Relaxed surfaces of Na2Si4O9 (P-1)

Miller indices refer to the conventional cell with roughly a = 4.8 Å, b = 7.5 Å, c = 11.7 Å, alpha = 71.4°, beta = 89.9°, gamma = 87.6°. A slab's termination, or an adsorbate's site, needn't be the most stable one. Unless it was free, the lattice is the bulk crystal's, which may come from another functional.

A (011) slab (8 Na, 36 O and 16 Si atoms), relaxed in r2SCAN+rVV10:
60
Lattice="4.8321 0 0 0.3056 11.7525 0 0 0 29.8291" pbc="T T F"
Na 4.418 4.524 7.599
Na 4.411 11.702 7.828
O 1.869 4.462 7.918
O 1.858 11.528 8.081
Si 2.101 4.747 9.448
Si 2.112 10.751 9.423
O 3.694 10.285 9.482
O 1.258 9.371 9.648
O 3.688 5.161 9.689
O 1.258 5.997 10.092
O 4.1 7.73 10.103
Si 4.625 9.24 10.309
O 1.814 3.444 10.404
Si 4.559 6.248 10.531
O 1.819 11.641 10.763
O 4.625 9.59 11.874
Si 1.631 3.257 11.999
O 4.382 6.06 12.129
Si 1.565 0.262 12.321
O 2.103 1.776 12.431
O 4.904 3.455 12.414
O 2.494 4.356 12.811
O 0.095 0.143 13.009
Si 4.074 4.737 13.059
Si 4.372 10.487 13.214
O 2.809 11.011 13.183
O 4.664 9.697 14.53
Na 4.383 2.186 14.569
O 4.379 4.942 14.578
Na 4.612 7.352 14.609
Na 1.835 4.765 15.22
O 1.782 2.42 15.299
O 2.067 7.175 15.251
Na 2.063 9.931 15.26
O 3.638 1.106 16.647
Si 2.075 1.63 16.615
O 1.213 0.222 16.82
Si 2.373 7.38 16.77
O 3.952 7.761 17.018
O 1.542 8.662 17.415
O 4.343 10.341 17.398
Si 4.576 0.103 17.508
O 2.065 6.057 17.7
Si 4.815 8.86 17.83
O 1.821 2.528 17.956
O 4.627 0.476 19.066
Si 1.887 5.869 19.298
O 4.632 8.673 19.425
Si 1.822 2.877 19.52
O 2.346 4.387 19.726
O 0.356 6.12 19.737
O 2.758 6.956 20.14
O 0.356 2.746 20.181
O 2.753 1.832 20.348
Si 4.335 1.366 20.406
Si 4.345 7.37 20.381
O 4.589 0.589 21.748
O 4.577 7.655 21.911
Na 2.035 0.416 22.002
Na 2.028 7.593 22.23

A (010) slab (12 Na, 54 O and 24 Si atoms), relaxed in r2SCAN+rVV10:
90
Lattice="4.8321 0 0 -0.0172 11.7452 0 0 0 35.8999" pbc="T T F"
Na 4.112 0.755 7.676
O 3.263 4.879 7.842
O 1.606 0.322 7.967
O 1.434 9.506 8.943
O 4.071 2.5 9.042
Si 4.179 4.057 8.987
O 0.899 4.525 9.047
Si 2.245 5.407 9.023
O 1.89 6.96 9.051
Si 1.817 11.076 9.154
O 3.408 11.103 9.606
Na 1.661 2.162 9.742
Si 1.368 8.222 9.912
O 3.283 4.851 10.195
O 4.687 7.976 10.428
O 0.991 11.592 10.505
Si 4.276 11.379 10.942
O 2.263 8.413 11.254
O 3.74 0.967 11.666
Si 3.835 8.527 11.725
O 4.164 10.12 11.957
O 0.893 2.605 12.233
Na 4.053 5.523 12.252
O 1.505 5.229 12.644
Si 4.296 2.021 12.753
O 3.326 3.309 12.869
O 4.079 7.708 13.045
Si 1.757 3.747 13.075
Na 1.587 7.317 13.478
O 4.417 1.253 14.158
O 1.383 3.46 14.635
Na 4.264 9.401 14.783
O 1.762 8.811 15.202
Si 4.081 1.008 15.737
O 2.519 1.449 16.019
Si 1.545 2.744 16.056
O 4.313 11.275 16.182
O 1.712 6.425 16.485
Si 2.046 8.031 16.531
O 0.114 2.162 16.569
Na 1.737 11.005 16.921
O 3.629 8.161 16.962
O 2.101 3.86 17.08
Si 1.591 5.289 17.634
O 1.217 8.697 17.803
O 0.04 5.152 18.097
Si 4.498 8.56 18.266
O 3.988 9.989 18.82
O 2.46 5.688 18.938
Na 4.352 2.844 18.979
O 1.143 11.687 19.33
Si 4.043 5.818 19.369
O 4.377 7.423 19.415
O 1.776 2.574 19.718
Si 4.544 11.105 19.844
O 3.587 0.654 19.881
Si 2.026 1.096 20.163
O 4.327 5.038 20.698
Na 1.825 4.447 21.117
O 4.706 10.389 21.265
O 1.689 0.851 21.742
Na 4.502 6.532 22.422
Si 4.332 10.102 22.825
O 2.01 6.141 22.855
O 2.763 10.54 23.031
Si 1.811 0.082 23.147
O 4.584 8.62 23.256
Na 2.036 8.326 23.648
O 0.364 11.244 23.667
O 1.925 3.729 23.943
O 2.367 1.136 24.234
Si 2.254 5.322 24.175
O 3.826 5.436 24.646
Si 1.813 2.469 24.958
O 0.266 2.257 25.395
O 1.402 5.872 25.472
O 2.806 8.997 25.705
Si 4.721 5.627 25.988
Na 4.428 11.687 26.157
O 2.681 2.746 26.294
Si 4.272 2.773 26.746
O 4.199 6.889 26.849
Si 3.844 8.442 26.877
O 0.358 9.324 26.853
Si 1.91 9.792 26.913
O 2.018 11.348 26.858
O 4.655 4.343 26.957
O 4.5 1.782 27.933
O 2.826 8.97 28.058
Na 1.994 1.349 28.224

A (111) slab (12 Na, 54 O and 24 Si atoms), relaxed in r2SCAN+rVV10 with the first 32 atoms held:
90
Lattice="8.7821 0 0 -3.0862 11.3441 0 0 0 26.7026" pbc="T T F"
O 3.128 1.251 11.158
O -1.055 6.067 11.478
O 0.887 10.149 11.615
Si -0.884 4.518 11.884
O 2.977 3.748 12.066
Si -1.392 7.485 12.159
O 5.858 1.424 12.411
Na 3.311 10.508 12.383
Na 4.552 5.508 12.483
O 3.735 8.065 12.534
O 0.491 4.383 12.688
O 6.618 4.034 12.759
O -0.073 8.064 12.911
Si 0.422 9.625 13.103
O 6.193 7.308 13.239
Si 1.943 4.008 13.321
Si 6.43 2.505 13.382
O -0.905 10.55 13.464
Si 4.865 8.233 13.6
O 5.36 9.793 13.791
O 1.755 2.479 13.944
O 7.883 2.13 14.014
Na 3.822 1.006 14.22
O 1.553 9.793 14.169
O 2.516 5.09 14.292
Na 1.977 7.349 14.319
Si -2.102 10.372 14.544
O 5.397 2.765 14.637
Si 0.476 1.995 14.819
O 4.401 7.708 15.088
O 0.647 0.446 15.225
O 5.246 5.262 15.545
O 0.883 9.632 7.273
O 1.278 6.851 7.583
O 3.28 11.094 7.567
O 3.138 4.827 7.671
Na 5.422 11.234 7.812
Si 0.914 8.294 8.213
Si 2.091 10.357 8.202
Si 1.752 5.469 8.284
O 0.421 4.552 8.375
O 8.215 2.026 8.487
O 5.761 9.184 8.756
Na 6.056 1.757 8.906
Na -1.521 5.921 9.017
O -0.505 8.092 8.982
O 2.197 8.886 9.084
Si 3.886 4.942 9.177
O 4.519 0.048 9.327
Si 0.098 3.176 9.283
O 5.138 5.814 9.497
Si -1.698 9.125 9.562
O 4.044 3.387 9.743
O 2.466 5.672 9.771
O -1.009 10.588 9.795
O 1.482 2.838 10.041
Na 4.176 7.958 9.958
O -0.913 3.76 10.456
Si 0.327 11.168 10.483
Si 2.906 2.79 10.754
O -1.954 8.502 11.062
O -1.54 9.355 15.641
Si 5.468 3.723 15.949
O 0.505 2.753 16.246
Si 4.96 6.689 16.219
O 6.891 3.675 16.661
Na 1.112 9.899 16.745
O 5.907 0.842 16.932
O 6.297 7.269 16.908
O 4.33 3.126 16.959
Si -1.797 8.732 17.141
O 3.235 0.699 17.206
Si -0.506 3.338 17.419
O 3.854 6.465 17.375
Si 4.487 1.571 17.526
O 3.09 8.971 17.619
Na 1.113 0.592 17.686
O 5.792 9.765 17.72
Na 2.317 4.756 17.797
O -0.473 8.674 17.947
O 0.159 4.488 18.216
O 7.953 1.961 18.327
Si 6.622 1.044 18.418
Si 3.197 7.501 18.501
Si 4.374 9.563 18.49
Na -0.134 6.623 18.89
O 5.236 1.686 19.032
O 2.007 6.763 19.135
O 4.009 11.006 19.119
O 4.404 8.225 19.43

A (103) slab (20 Na, 90 O and 40 Si atoms), relaxed in r2SCAN+rVV10 with the first 64 atoms held:
150
Lattice="7.5429 0 0 3.1335 18.3785 0 0 0 30.3946" pbc="T T F"
Na 3.56 17.517 12.048
Si 3.353 8.88 12.142
O 8.555 17.89 12.302
Si 7.909 11.678 12.407
O 9.505 11.752 12.38
Na 7.702 3.04 12.5
Si 7.705 8.78 12.496
O 5.301 2.131 12.562
Si 4.153 3.261 12.692
O 6.71 16.066 12.836
Na 6.138 6.106 12.886
O 7.363 10.301 13.072
O 4.443 12.291 13.232
Si 5.772 0.754 13.327
O 7.381 12.94 13.256
O 3.978 8.871 13.637
O 4.196 15.916 13.712
O 7.273 0.799 13.759
O 7.491 7.844 13.834
Si 5.697 15.962 14.145
O 4.088 3.775 14.215
O 7.026 4.424 14.24
O 4.106 6.415 14.4
O 4.759 0.649 14.635
Na 5.331 10.609 14.585
Si 7.316 13.454 14.78
O 6.168 14.584 14.91
Si 3.764 7.936 14.975
Na 3.767 13.675 14.971
O 1.964 4.963 15.091
Si 3.56 5.037 15.065
O 8.762 14.048 15.225
O 6.047 17.204 15.169
Si 8.116 7.836 15.33
O 2.169 7.91 15.304
Si 7.912 4.937 15.419
Na 3.5 17.577 15.423
O 8.641 16.668 15.485
Si 7.493 17.798 15.615
Na 6.345 2.264 15.809
O 6.917 12.224 15.76
O 7.57 6.459 15.995
O 4.65 8.449 16.155
O 7.588 9.098 16.179
Si 9.112 15.29 16.25
O 4.185 5.029 16.56
O 4.403 12.074 16.636
O 3.07 15.336 16.682
O 7.698 4.002 16.757
Si 5.904 12.12 17.068
O 7.428 18.311 17.138
O 7.232 0.582 17.163
O 4.313 2.573 17.323
Na 5.537 6.767 17.508
O 8.099 15.185 17.558
Si 7.522 9.612 17.703
O 6.375 10.742 17.833
Si 3.971 4.094 17.899
Na 3.973 9.833 17.894
O 2.17 1.121 18.014
Si 3.767 1.195 17.988
O 6.254 13.362 18.092
Si 0.779 3.994 18.253
Na 3.706 13.735 18.347
O 3.632 2.024 7.417
Na 2.443 0.183 7.493
O 3.895 16.966 7.679
Si 2.995 15.838 8.161
O 8.021 5.299 8.281
O 6.667 11.644 8.416
O 8.938 15.917 8.367
O 3.529 14.415 8.674
Si 3.774 2.675 8.816
Si 1.904 5.281 8.832
O 4.752 8.341 8.829
O 2.65 3.908 9.102
O 2.656 6.615 9.213
Na 6.961 7.254 9.15
O 9.166 12.56 9.208
Na 7.585 2.932 9.278
O 5.201 3.335 9.311
Si 7.506 12.481 9.383
O 7.121 14.138 9.504
O 5.131 5.937 9.705
Si 4.135 7.231 9.712
Na 5.647 10.096 9.7
Si 8.156 15.346 9.725
Si 2.709 13.554 9.831
O 3.412 1.561 9.977
Si 5.533 4.537 10.399
O 7.391 16.594 10.375
O 9.421 14.768 10.615
O 0.833 1.374 10.816
O 3.782 12.841 10.78
O 7.009 4.463 10.921
O 7.256 11.961 10.956
Si 2.356 1.405 11.194
O 3.855 7.619 11.291
O 6.85 8.306 11.281
O 3.891 10.285 11.476
O 4.471 4.46 11.679
Na 5.695 13.798 11.844
Si 7.141 17.263 11.835
O 5.912 18.294 11.837
Si 3.548 11.775 12.059
O 1.76 8.862 12.213
O 2.715 2.559 12.324
O 8.96 10.314 18.071
O 2.373 4.011 18.181
Si 0.584 1.098 18.336
O 8.898 12.957 18.557
Si 7.668 13.988 18.56
Na 9.114 17.454 18.551
O 7.204 8.414 18.716
O 7.785 2.588 18.919
O 4.826 4.567 19.114
O 7.82 5.255 19.103
Si 9.32 11.468 19.201
O 4.419 0.912 19.438
O 4.666 8.41 19.473
O 0.35 0.033 19.614
O 3.3 11.499 19.578
O 5.388 16.484 19.78
Si 6.142 8.336 19.996
O 7.418 14.658 20.02
O 8.264 11.312 20.417
Si 4.557 17.698 20.564
Na 6.028 2.778 20.695
Si 7.541 5.642 20.682
O 6.544 6.937 20.689
Si 6.653 15.906 20.67
O 7.688 17.114 20.891
Si 4.17 0.392 21.012
O 6.474 9.538 21.083
Na 4.09 9.941 21.116
O 2.509 0.314 21.187
Na 4.714 5.619 21.244
O 1.477 6.258 21.181
O 9.026 8.965 21.292
O 6.924 4.532 21.565
Si 2.229 7.592 21.562
Si 7.902 10.198 21.579
O 3.737 16.837 21.721
O 5.009 1.229 21.979
O 5.871 15.334 22.028
O 3.655 7.574 22.114
Si 4.272 15.413 22.234
O 3.371 14.285 22.715
Na 9.233 12.69 22.901
O 8.044 10.849 22.978

A (01-3) slab (20 Na, 90 O and 40 Si atoms), relaxed in r2SCAN+rVV10 with the first 56 atoms held:
150
Lattice="4.8321 0 0 -0.9858 28.6171 0 0 0 29.4591" pbc="T T F"
Si 1.406 2.322 11.791
Na 0.817 10.798 11.982
O 3.342 11.431 12.1
O 2.677 16.23 12.1
Na 3.701 4.366 12.348
O 1.201 27.076 12.375
O 1.255 0.941 12.641
O 1.063 3.612 12.603
O 0.268 15.927 13.044
O 3.406 13.895 13.165
O 3.621 27.396 13.196
Si 0.263 28.076 13.24
Si 0.928 7.008 13.271
Si 3.546 15.512 13.258
Si 3.226 23.061 13.289
O -0.133 23.741 13.333
O 1.069 8.624 13.364
O 4.207 6.592 13.484
O 3.411 18.908 13.925
O 3.219 21.579 13.888
Na 0.774 18.154 14.18
O 2.288 24.061 14.153
O 1.797 6.29 14.429
O 1.133 11.089 14.429
Na 3.658 11.722 14.547
Si 1.422 9.571 14.666
O 3.036 16.024 14.695
Si 3.068 20.198 14.738
Si 0.743 23.996 14.722
Si 3.376 6.006 14.793
O 0.776 28.17 14.764
Na 1.14 3.855 14.912
O 3.665 4.488 15.03
O 3 9.287 15.03
O 1.524 20.133 15.306
Na 3.038 26.04 15.279
O 0.4 25.286 15.534
O 0.593 22.615 15.571
O 0.591 8.984 15.975
O 3.728 6.952 16.095
O 3.944 20.453 16.127
Si 1.251 0.065 16.202
Si 3.869 8.569 16.188
Si 3.548 16.118 16.219
Si 0.586 21.133 16.17
O 1.392 1.682 16.294
O 0.19 16.798 16.263
O 3.544 28.267 16.415
O 3.542 14.636 16.819
O 3.734 11.965 16.856
Na 1.097 11.211 17.111
O 2.61 17.118 17.084
O 1.456 4.146 17.359
O 1.134 27.964 17.359
Na 3.98 4.779 17.477
Si 3.391 13.255 17.668
O 0.369 22.539 7.336
O 3.884 6.911 7.465
O 1.287 8.627 7.816
O 3.134 20.73 7.783
Si -0.242 21.257 8.123
Si -0.188 8.155 8.177
O 3.698 9.428 8.422
O 0.734 20.036 8.43
Na 1.432 2.727 8.469
O -0.129 4.44 8.524
Si 0.525 23.583 8.62
O 3.327 1.346 8.743
Si 3.975 5.772 8.685
Na 4.386 11.958 8.68
O 0.999 13.678 8.655
O 0.016 25.024 8.716
Si 2.296 19.822 8.928
Si 2.141 9.478 9.005
Na 3.419 26.832 8.99
Na 0.066 17.36 9.116
O 2.806 18.386 9.158
O 1.973 23.295 9.29
O 1.488 10.804 9.418
O 0.128 7.038 9.547
O -0.45 22.33 9.546
O 2.579 5.814 9.555
Si 0.702 14.001 10.141
Si 3.833 1.412 10.219
O 2.248 8.367 10.236
Si 1.643 6.898 10.306
O 2.422 20.815 10.269
Si 2.84 22.365 10.267
O 0.516 2.022 10.431
O 0.717 15.657 10.422
O 4.001 13.539 10.549
O 2.908 28.482 10.855
O 3.073 25.867 11.023
O 2.958 2.365 11.25
Na 0.447 25.222 11.279
O 1.563 13.334 11.381
O 0.798 18.052 11.553
Si 1.092 16.506 11.742
Na 3.266 18.531 11.661
O 2.826 22.984 11.722
O 1.376 6.458 11.811
Si 3.103 12.956 11.781
Si 2.742 27.189 11.815
O 3.422 9.119 17.648
Si 1.07 17.005 17.644
Si 1.694 2.62 17.678
O 0.986 21.21 17.738
Si 2.719 27.688 17.718
Na 0.545 25.663 17.798
O 3.014 26.142 17.906
O 3.234 2.243 18.078
O 1.84 13.211 18.21
Na 3.365 18.972 18.18
O 0.739 18.327 18.436
O 0.904 15.712 18.604
O 0.797 2.038 18.91
O 4.282 13.555 19.028
O 3.095 28.537 19.037
O 2.55 7.21 19.224
Si 3.154 8.678 19.153
Si 0.965 14.165 19.24
Si 0.972 21.829 19.192
O 1.39 23.379 19.191
Si 4.095 1.576 19.318
O -0.163 8.539 19.912
O 2.219 9.763 19.904
O -0.57 21.864 19.914
O 3.309 4.772 20.041
O 1.839 20.899 20.169
O 1.006 25.808 20.301
Na 3.745 26.834 20.343
Si 2.656 6.098 20.454
Na 0.393 17.362 20.469
Si 1.516 24.372 20.531
O 1.471 14.231 20.716
O 3.796 19.17 20.744
O 3.798 1.898 20.804
Na 0.412 3.619 20.779
Si 0.823 9.805 20.774
Si 3.287 20.611 20.839
O 0.095 11.137 20.935
O 1.099 6.149 21.037
Na 3.365 12.85 20.99
O 3.078 24.158 21.029
Si 0.154 7.422 21.282
Si -0.778 22.937 21.336
O 3.511 6.95 21.643
O 0.678 23.464 21.676
O 0.913 8.666 21.994
O 3.442 21.655 22.123

A (-111) slab (12 Na, 54 O and 24 Si atoms), relaxed in r2SCAN+rVV10 with the first 40 atoms held:
90
Lattice="9.1304 0 0 -3.2919 11.2862 0 0 0 28.4076" pbc="T T F"
O 4.685 1.202 11.342
O -1.147 4.846 11.415
O 2.735 7.889 11.671
Si 3.292 0.935 11.999
Si 1.821 6.691 12.086
Si 6.746 5.26 12.389
Si 5.275 11.016 12.476
O 5.832 4.062 12.804
O -0.103 10.759 12.751
Na 6.431 1.819 12.862
O 2.567 5.423 12.859
Na 4.629 8.174 13.005
O 2.895 2.113 13.097
O 0.583 7.105 13.06
O 3.882 10.749 13.133
O -1.439 8.63 13.583
O -2.631 10.972 13.574
O -1.745 5.99 13.719
Si -1.223 10.211 13.793
Si -0.732 7.233 13.959
Si 2.896 5.383 14.449
Si 3.387 2.405 14.614
O 3.909 6.626 14.689
O 4.796 1.644 14.834
O 3.603 3.986 14.824
O 7.413 1.866 15.275
O 1.581 5.511 15.348
O -0.731 10.503 15.311
Na 6.666 4.442 15.402
O -0.403 7.192 15.549
Na 4.863 10.797 15.546
O 5.463 8.554 15.604
O 2.267 1.857 15.657
Si 6.02 1.6 15.931
Si 4.549 7.356 16.019
Si 0.343 5.924 16.322
Si 2.165 0.394 16.409
O -0.57 4.727 16.736
O 3.312 7.77 16.993
O 0.771 0.128 17.065
O -0.854 11.027 8.051
O 0.562 7.792 8.383
Na 1.175 10.166 8.491
O 5.8 9.942 8.612
Si -2.276 11.119 8.588
Si -0.506 6.779 8.822
O -0.268 5.18 8.911
O 0.292 1.158 9.154
O -1.949 7.139 9.317
Na 2.632 7.457 9.359
O 5.156 5.226 9.486
O 3.239 9.951 9.574
O 4.801 7.869 9.728
Si 4.723 9.491 9.813
Si 5.737 6.569 10.003
O 0.79 3.305 10.55
Si 0.119 4.754 10.459
Si 0.638 1.707 10.659
O 1.175 5.954 10.758
O 2.039 0.975 10.947
Na 4.623 3.549 10.869
O 5.512 9.959 11.216
O 6.037 6.548 11.629
Na 2.239 10.164 11.705
O 8.669 1.249 11.759
O 5.917 0.081 16.648
Na -0.075 2.452 16.703
O 5.258 6.068 16.779
O 5.783 2.657 17.192
O 3.418 0.354 17.46
Na -2.459 9.067 17.539
O 0.99 6.662 17.65
Si 1.527 10.909 17.749
Si 2.045 7.862 17.949
O 1.374 9.311 17.858
Si 5.558 6.047 18.405
Si 6.572 3.125 18.595
O 6.494 4.747 18.68
O 8.056 2.665 18.834
O 6.138 7.39 18.922
Na -0.468 5.159 19.048
O 4.113 5.477 19.09
O 5.164 0.172 19.253
O 2.432 7.436 19.496
Si 2.671 5.837 19.586
Si 4.44 1.497 19.819
O 5.495 2.674 19.795
Na 0.989 2.45 19.917
O 1.602 4.824 20.025
O 3.018 1.589 20.356

A (-111) slab (20 Na, 90 O and 40 Si atoms), relaxed in r2SCAN+rVV10 with the first 50 atoms held:
150
Lattice="9.1304 0 0 -3.2919 11.2862 0 0 0 36.2725" pbc="T T F"
O 7.413 1.866 15.275
O 1.581 5.511 15.348
O -0.731 10.503 15.311
Na 6.666 4.442 15.402
O -0.403 7.192 15.549
Na 4.863 10.797 15.546
O 5.463 8.554 15.604
O 2.267 1.857 15.657
Si 6.02 1.6 15.931
Si 4.549 7.356 16.019
Si 0.343 5.924 16.322
Si 2.165 0.394 16.409
O 5.917 0.138 16.683
O -0.57 4.727 16.736
Na 0.029 2.483 16.794
O 5.295 6.088 16.791
Na -1.773 8.839 16.938
O 5.623 2.778 17.029
O 3.312 7.77 16.993
O 0.771 0.128 17.065
O 3.389 0.351 17.506
O 1.289 9.295 17.516
O 0.983 6.655 17.651
Si 1.505 10.876 17.726
Si 1.996 7.897 17.891
Si 5.624 6.048 18.381
Si 6.116 3.07 18.547
O 6.637 7.291 18.621
O 7.524 2.308 18.766
O 6.331 4.651 18.757
O 1.011 2.531 19.207
O 1.998 11.168 19.243
Na 0.263 5.107 19.335
O 4.309 6.176 19.28
Na 1.753 0.176 19.478
O 2.325 7.857 19.481
O -0.939 9.218 19.536
O 4.995 2.522 19.589
Si -0.383 2.265 19.864
Si -1.853 8.021 19.951
Si 4.893 1.059 20.341
Si 3.071 6.589 20.254
O 8.645 0.803 20.616
Na 2.757 3.148 20.726
O 2.158 5.392 20.669
O -1.107 6.753 20.724
O 6.04 8.435 20.925
Na 0.955 9.503 20.87
O 3.499 0.793 20.998
O -0.779 3.442 20.961
O -0.865 10.828 7.981
O 0.641 7.781 8.348
Na 1.181 10.073 8.428
O 5.683 9.966 8.482
Si -2.28 11.036 8.502
Si -0.452 6.796 8.78
O -0.208 5.21 8.931
O 0.447 1.135 9.086
O -1.907 7.193 9.211
O 5.297 5.202 9.422
Na 2.629 7.455 9.469
O 3.172 9.854 9.549
O 4.827 7.845 9.693
Si 4.683 9.469 9.728
Si 5.816 6.573 9.926
O 0.935 3.325 10.439
Si 0.243 4.768 10.457
Si 0.802 1.727 10.574
Na 4.901 3.418 10.704
O 1.291 5.968 10.778
O 2.205 1.026 10.914
O 5.489 9.998 11.085
O 4.83 1.183 11.438
O -0.986 4.808 11.463
O 6.168 6.558 11.548
O -0.349 1.299 11.631
O 2.793 7.863 11.842
Na 2.298 10.149 11.775
Si 3.403 0.969 12.037
Si 1.862 6.656 12.179
Si 6.821 5.264 12.336
Si 5.312 11.081 12.327
O 5.929 4.034 12.69
O -0.005 10.759 12.756
O 2.543 5.362 12.914
Na 6.521 1.839 12.977
O 0.559 7.076 13.046
Na 4.811 8.092 12.983
O 2.912 2.101 13.124
O 3.973 10.879 13.105
O -2.557 10.936 13.374
O -1.412 8.634 13.575
O 7.377 5.983 13.72
Si -1.167 10.217 13.76
Si -0.738 7.222 13.962
Si 2.916 5.358 14.48
Si 3.401 2.409 14.627
O 3.921 6.613 14.693
O 4.802 1.632 14.838
O 3.642 3.979 14.887
O 6.11 1.028 21.434
O 3.979 9.967 21.386
Si 7.512 0.25 21.645
O 3.699 7.333 21.579
Si 4.704 8.588 21.792
Si -0.772 6.724 22.31
Si -0.343 3.729 22.512
O 0.244 7.962 22.553
O -0.098 5.312 22.697
O 1.047 3.01 22.899
O 8.001 0.558 23.149
O 3.647 3.067 23.167
O 7.061 6.869 23.227
Na 4.392 0.82 23.296
Na 2.81 5.854 23.289
O 5.078 8.583 23.359
O 7.625 3.187 23.516
O 1.691 9.912 23.582
Si 2.309 2.864 23.946
Si 0.799 8.681 23.936
Si 5.758 7.29 24.094
Si 7.51 1.69 24.236
O 4.827 6.082 24.43
Na 5.323 3.797 24.497
O 2.131 1.361 24.641
O 1.453 7.387 24.725
O 6.083 1.477 24.834
O -0.524 9.137 24.81
O 2.132 3.948 25.187
O -0.423 1.634 25.359
O 6.33 7.978 25.495
Na 2.719 10.528 25.569
Si 0.98 0.932 25.699
Si -1.753 9.177 25.815
O -2.445 10.621 25.834
Si 1.804 7.373 26.346
Si 2.937 4.477 26.544
O 2.794 6.101 26.58
O 4.449 4.092 26.723
Na 4.991 6.49 26.804
O 2.323 8.744 26.85
O 0.397 6.753 27.062
O 1.335 1.524 27.187
O -1.302 8.736 27.341
Si -1.058 7.149 27.493
Si 0.77 2.909 27.771
Na 6.439 3.872 27.845
O 1.937 3.979 27.791
O 6.98 6.165 27.924
O -0.645 3.118 28.291

A (-114) slab (20 Na, 90 O and 40 Si atoms), relaxed in r2SCAN+rVV10 with the first 62 atoms held:
150
Lattice="9.1304 0 0 4.8924 17.7639 0 0 0 29.805" pbc="T T F"
O 5.917 4.361 12.11
O 10.141 7.827 12.407
O 7.037 13.709 12.539
O 3.389 5.067 12.583
O 4.995 8.074 12.699
Si 7.452 17.182 12.856
Si 5.799 14.665 12.993
Si 8.748 8.064 13.074
Na 2.757 9.297 13.133
O 8.351 9.673 13.113
O 8.755 1.498 13.209
O 9.06 12.221 13.161
O 10.752 15.099 13.235
Si 4.797 4.644 13.253
Na 12.122 12.946 13.29
O 6.44 16.094 13.502
O 12.093 17.213 13.805
Na 1.519 2.597 14.017
O 2.889 0.444 14.071
O 4.581 3.323 14.146
Si 8.844 10.9 14.054
O 4.886 14.045 14.098
O 5.289 5.87 14.193
Na 1.753 6.246 14.174
Si 4.893 7.48 14.232
Si 7.841 0.879 14.314
Si 11.081 16.125 14.45
O 8.645 7.47 14.608
O 10.252 10.476 14.723
O 6.603 1.835 14.767
O 3.499 7.716 14.9
O 3.739 10.936 14.905
O 9.765 16.817 15.038
O 6.117 8.176 15.082
O 7.724 11.182 15.197
Si 5.288 2.527 15.355
Si 3.635 0.009 15.491
Si 11.476 11.173 15.573
Na 5.485 12.406 15.631
O 11.079 12.782 15.612
O 8.587 0.444 15.734
O 2.352 4.607 15.707
O 11.788 15.329 15.659
Si 7.525 7.753 15.751
Na 5.719 16.055 15.788
O 4.275 1.439 16.001
O 0.798 2.558 16.303
Na 4.247 5.706 16.515
O 5.617 3.553 16.57
O 7.309 6.431 16.644
Si 11.572 14.008 16.552
O 7.614 17.154 16.597
O 8.018 8.979 16.692
Na 4.481 9.355 16.672
Si 7.621 10.588 16.731
Si 1.439 3.987 16.812
Si 8.916 1.47 16.949
O 11.373 10.579 17.106
O 3.85 13.585 17.222
O 9.332 4.944 17.266
O 6.227 10.825 17.398
O 10.452 14.291 17.696
O 3.107 3.72 8.128
O 5.404 1.987 8.366
O 8.808 12.882 8.397
O 3.321 6.528 8.558
Si 4.175 2.747 8.895
O 6.686 11.077 8.853
Si 3.183 5.094 9.05
Si 7.593 12.433 9.221
Na 10.459 14.183 9.15
O 4.081 10.397 9.423
Na 5.183 0.127 9.458
O 6.374 13.577 9.473
O 3.293 1.672 9.826
O 4.644 4.255 9.819
O 12.728 13.113 9.837
Si 5.651 10.456 9.893
O 7.446 4.69 10.033
O 0.508 1.822 10.234
O 2.091 4.871 10.286
Si 3.49 11.551 10.421
Si 5.114 13.473 10.438
Si 6.011 4.937 10.551
Na 9.18 5.975 10.614
O 5.596 6.542 10.633
O 6.179 9.17 10.649
O 10.852 16.112 10.623
Si 1.953 1.656 10.786
O 8.017 11.963 10.789
Na 9.59 10.035 10.95
O 5.169 11.793 11.03
Na 8.621 0.122 11.325
O 9.394 14.082 11.32
Na 8.354 3.214 11.547
Si 6.066 7.772 11.515
O 11.516 11.209 11.454
O 4.98 14.665 11.509
O 1.935 0.18 11.598
Si 2.099 4.373 11.832
Si 10.013 15.534 11.817
O 2.403 2.762 11.934
Si 8.363 13.032 11.963
O 7.531 7.464 12.144
O 8.77 16.445 12.307
O 9.887 4.729 12.575
O 6.481 13.923 17.23
O 7.598 2.207 17.498
O 8.838 11.188 17.661
Si 8.006 5.62 17.842
O 4.835 15.89 17.871
Si 6.355 3.118 17.988
Si 5.139 14.279 17.973
O 0.411 0.708 18.207
O 2.259 3.987 18.296
Si 10.303 10.88 18.29
Na 8.015 15.439 18.258
O 4.852 7.443 18.351
Na 2.855 0.766 18.48
O 6.974 4.57 18.485
O 2.069 6.86 18.775
Na 6.779 8.617 18.855
O 8.352 6.689 19.016
Si 5.286 16.996 19.019
O 5.517 2.54 19.182
O 10.19 9.482 19.156
O 10.773 12.11 19.172
Na 7.189 12.677 19.191
Si 10.358 13.715 19.254
Si 2.125 5.179 19.367
Si 3.749 7.101 19.385
O 5.147 13.782 19.519
O 6.731 16.83 19.571
O 8.923 13.962 19.772
Si 10.717 8.196 19.912
O 3.641 5.539 19.968
O 11.725 14.397 19.986
O 13.076 16.98 19.979
Na 6.293 0.761 20.347
O 9.995 5.075 20.332
O 3.157 8.255 20.382
Si 8.775 6.219 20.584
Na 5.909 4.469 20.655
Si 4.055 13.558 20.755
Si 12.194 15.905 20.91
O 9.683 7.575 20.952
O 3.917 12.124 21.247
O 7.56 5.77 21.408
O 10.964 16.665 21.439
O 4.132 14.932 21.677
